Relaxed structures: P-3m1 SnS2(0001) on P63/mmc MoSe2(0001)

7 cells of SnS2(0001) on 9 of MoSe2(0001), with [1-540] along [11-20]; the film is strained by +2.4% and +2.4% in the plane and −2.1% along its normal. The learned potential PET-MAD placed the film on the substrate, for up to three pairs of terminations. DFT then relaxed up to 6 Å on each side of the interface, with the rest of the substrate held and the rest of the film rigid, and the same atoms of each slab alone.

The interface (36 Mo, 56 S, 72 Se and 28 Sn atoms), relaxed in r2SCAN+rVV10:
192
Lattice="9.9299 0 0 -4.9649 8.5995 0 0 0 60.48" pbc="T T F"
Se 1.66 0.955 6.902
Se 4.97 0.955 6.902
Se 8.28 0.955 6.902
Se 0.005 3.822 6.902
Se 3.315 3.822 6.902
Se 6.625 3.822 6.902
Se -1.65 6.688 6.902
Se 1.66 6.688 6.902
Se 4.97 6.688 6.902
Mo 0.003 1.91 8.556
Mo 3.313 1.91 8.556
Mo 6.623 1.91 8.556
Mo -1.652 4.777 8.556
Mo 1.658 4.777 8.556
Mo 4.968 4.777 8.556
Mo -3.307 7.643 8.556
Mo 0.003 7.643 8.556
Mo 3.313 7.643 8.556
Se 1.657 0.954 10.205
Se 4.967 0.954 10.205
Se 8.277 0.954 10.205
Se 0.002 3.82 10.205
Se 3.312 3.82 10.205
Se 6.622 3.82 10.205
Se -1.653 6.687 10.205
Se 1.657 6.687 10.205
Se 4.967 6.687 10.205
Se 0 1.911 13.49
Se 3.31 1.911 13.49
Se 6.62 1.911 13.49
Se -1.655 4.777 13.49
Se 1.655 4.777 13.49
Se 4.965 4.777 13.49
Se -3.31 7.644 13.49
Se 0 7.644 13.49
Se 3.31 7.644 13.49
Mo 1.655 0.956 15.149
Mo 4.965 0.956 15.149
Mo 8.275 0.956 15.149
Mo 0 3.822 15.149
Mo 3.31 3.822 15.149
Mo 6.62 3.822 15.149
Mo -1.655 6.689 15.149
Mo 1.655 6.689 15.149
Mo 4.965 6.689 15.149
Se 0 1.911 16.809
Se 3.31 1.911 16.809
Se 6.62 1.911 16.809
Se -1.655 4.777 16.809
Se 1.655 4.777 16.809
Se 4.965 4.777 16.809
Se -3.31 7.644 16.809
Se 0 7.644 16.809
Se 3.31 7.644 16.809
Se 1.655 0.956 20.053
Se 4.965 0.956 20.053
Se 8.275 0.956 20.053
Se 0 3.822 20.053
Se 3.31 3.822 20.053
Se 6.62 3.822 20.053
Se -1.655 6.689 20.053
Se 1.655 6.689 20.053
Se 4.965 6.689 20.053
Mo 0 1.911 21.712
Mo 3.31 1.911 21.712
Mo 6.62 1.911 21.712
Mo -1.655 4.777 21.712
Mo 1.655 4.777 21.712
Mo 4.965 4.777 21.712
Mo -3.31 7.644 21.712
Mo 0 7.644 21.712
Mo 3.31 7.644 21.712
Se 1.655 0.956 23.372
Se 4.965 0.956 23.372
Se 8.275 0.956 23.372
Se 0 3.822 23.372
Se 3.31 3.822 23.372
Se 6.62 3.822 23.372
Se -1.655 6.689 23.372
Se 1.655 6.689 23.372
Se 4.965 6.689 23.372
Se 0.007 1.918 26.612
Se 3.318 1.911 26.621
Se 6.619 1.922 26.621
Se -1.654 4.78 26.624
Se 1.657 4.781 26.624
Se 4.96 4.776 26.621
Se -3.31 7.639 26.613
Se -0.001 7.647 26.624
Se 3.303 7.651 26.613
Mo 1.66 0.951 28.268
Mo 4.972 0.959 28.282
Mo 8.28 0.966 28.268
Mo 0.004 3.825 28.278
Mo 3.309 3.82 28.282
Mo 6.618 3.83 28.282
Mo -1.656 6.689 28.279
Mo 1.654 6.694 28.279
Mo 4.956 6.691 28.269
Se 0.014 1.91 29.917
Se 3.312 1.901 29.935
Se 6.63 1.922 29.935
Se -1.653 4.78 29.939
Se 1.657 4.781 29.939
Se 4.955 4.785 29.937
Se -3.321 7.638 29.92
Se -0.002 7.648 29.94
Se 3.306 7.661 29.921
S 5.731 0.809 33.307
S -0.664 2.036 33.325
S 2.897 3.275 33.309
S 6.446 4.493 33.306
S 0.06 5.725 33.297
S 3.619 6.944 33.322
S -2.772 8.198 33.321
Sn 3.607 1.223 34.748
Sn 7.151 2.449 34.749
Sn 0.769 3.682 34.743
Sn 4.317 4.906 34.748
Sn -2.064 6.134 34.741
Sn 1.475 7.361 34.742
Sn -4.904 8.592 34.761
S 7.855 0.395 36.18
S 1.477 1.64 36.18
S 5.024 2.86 36.179
S -1.355 4.094 36.175
S 2.182 5.317 36.175
S 5.743 6.542 36.179
S -0.648 7.768 36.176
S 5.735 0.813 39.135
S -0.648 2.042 39.135
S 2.898 3.27 39.135
S 6.445 4.498 39.135
S 0.061 5.727 39.135
S 3.607 6.955 39.135
S -2.776 8.184 39.135
Sn 3.607 1.222 40.568
Sn 7.154 2.451 40.568
Sn 0.77 3.679 40.568
Sn 4.317 4.908 40.568
Sn -2.067 6.136 40.568
Sn 1.48 7.365 40.568
Sn -4.904 8.594 40.568
S 7.863 0.403 42.001
S 1.48 1.632 42.001
S 5.026 2.861 42.001
S -1.357 4.089 42.001
S 2.189 5.317 42.001
S 5.735 6.546 42.001
S -0.648 7.774 42.001
S 5.735 0.813 44.938
S -0.648 2.042 44.938
S 2.898 3.27 44.938
S 6.445 4.498 44.938
S 0.061 5.727 44.938
S 3.607 6.955 44.938
S -2.776 8.184 44.938
Sn 3.607 1.222 46.37
Sn 7.154 2.451 46.37
Sn 0.77 3.679 46.37
Sn 4.317 4.908 46.37
Sn -2.067 6.136 46.37
Sn 1.48 7.365 46.37
Sn -4.904 8.594 46.37
S 7.863 0.403 47.803
S 1.48 1.632 47.803
S 5.026 2.861 47.803
S -1.357 4.089 47.803
S 2.189 5.317 47.803
S 5.735 6.546 47.803
S -0.648 7.774 47.803
S 5.735 0.816 50.751
S -0.648 2.044 50.751
S 2.898 3.273 50.751
S 6.444 4.501 50.751
S 0.061 5.73 50.751
S 3.607 6.958 50.751
S -2.776 8.187 50.751
Sn 3.608 1.227 52.183
Sn 7.154 2.455 52.183
Sn 0.77 3.684 52.183
Sn 4.317 4.912 52.183
Sn -2.067 6.141 52.183
Sn 1.48 7.369 52.183
Sn -4.904 8.598 52.183
S 7.861 0.409 53.616
S 1.478 1.638 53.616
S 5.024 2.866 53.616
S -1.36 4.095 53.616
S 2.187 5.323 53.616
S 5.733 6.552 53.616
S -0.65 7.78 53.616

The strained slab of P-3m1 SnS2(0001) alone (56 S and 28 Sn atoms), relaxed in r2SCAN+rVV10:
84
Lattice="9.9299 0 0 -4.9649 8.5995 0 0 0 33.6" pbc="T T F"
S 5.733 0.815 6.652
S -0.647 2.041 6.651
S 2.898 3.269 6.651
S 6.445 4.5 6.651
S 0.059 5.729 6.651
S 3.607 6.957 6.652
S -2.776 8.182 6.653
Sn 3.607 1.222 8.082
Sn 7.153 2.452 8.082
Sn 0.771 3.68 8.082
Sn 4.317 4.909 8.082
Sn -2.065 6.137 8.083
Sn 1.48 7.365 8.084
Sn -4.904 8.592 8.085
S 7.861 0.402 9.515
S 1.479 1.631 9.516
S 5.026 2.858 9.515
S -1.357 4.087 9.515
S 2.188 5.319 9.512
S 5.736 6.545 9.516
S -0.648 7.775 9.517
S 5.735 0.813 12.469
S -0.649 2.042 12.469
S 2.898 3.27 12.469
S 6.444 4.499 12.469
S 0.061 5.727 12.469
S 3.607 6.956 12.469
S -2.776 8.184 12.469
Sn 3.607 1.223 13.902
Sn 7.153 2.451 13.902
Sn 0.77 3.68 13.902
Sn 4.316 4.908 13.902
Sn -2.067 6.137 13.902
Sn 1.479 7.365 13.902
Sn -4.904 8.594 13.902
S 7.863 0.404 15.334
S 1.479 1.632 15.334
S 5.026 2.861 15.334
S -1.358 4.089 15.334
S 2.188 5.318 15.334
S 5.735 6.546 15.334
S -0.649 7.775 15.334
S 5.735 0.813 18.271
S -0.649 2.042 18.271
S 2.898 3.27 18.271
S 6.444 4.499 18.271
S 0.061 5.727 18.271
S 3.607 6.956 18.271
S -2.776 8.184 18.271
Sn 3.607 1.223 19.704
Sn 7.153 2.451 19.704
Sn 0.77 3.68 19.704
Sn 4.316 4.908 19.704
Sn -2.067 6.137 19.704
Sn 1.479 7.365 19.704
Sn -4.904 8.594 19.704
S 7.863 0.404 21.137
S 1.479 1.632 21.137
S 5.026 2.861 21.137
S -1.358 4.089 21.137
S 2.188 5.318 21.137
S 5.735 6.546 21.137
S -0.649 7.775 21.137
S 5.735 0.816 24.085
S -0.649 2.045 24.085
S 2.898 3.273 24.085
S 6.444 4.502 24.085
S 0.06 5.73 24.085
S 3.607 6.959 24.085
S -2.777 8.187 24.085
Sn 3.607 1.227 25.517
Sn 7.153 2.456 25.517
Sn 0.77 3.684 25.517
Sn 4.316 4.913 25.517
Sn -2.067 6.141 25.517
Sn 1.479 7.37 25.517
Sn -4.904 8.598 25.517
S 7.861 0.41 26.949
S 1.477 1.638 26.949
S 5.023 2.867 26.949
S -1.36 4.095 26.949
S 2.186 5.324 26.949
S 5.733 6.552 26.949
S -0.651 7.781 26.949
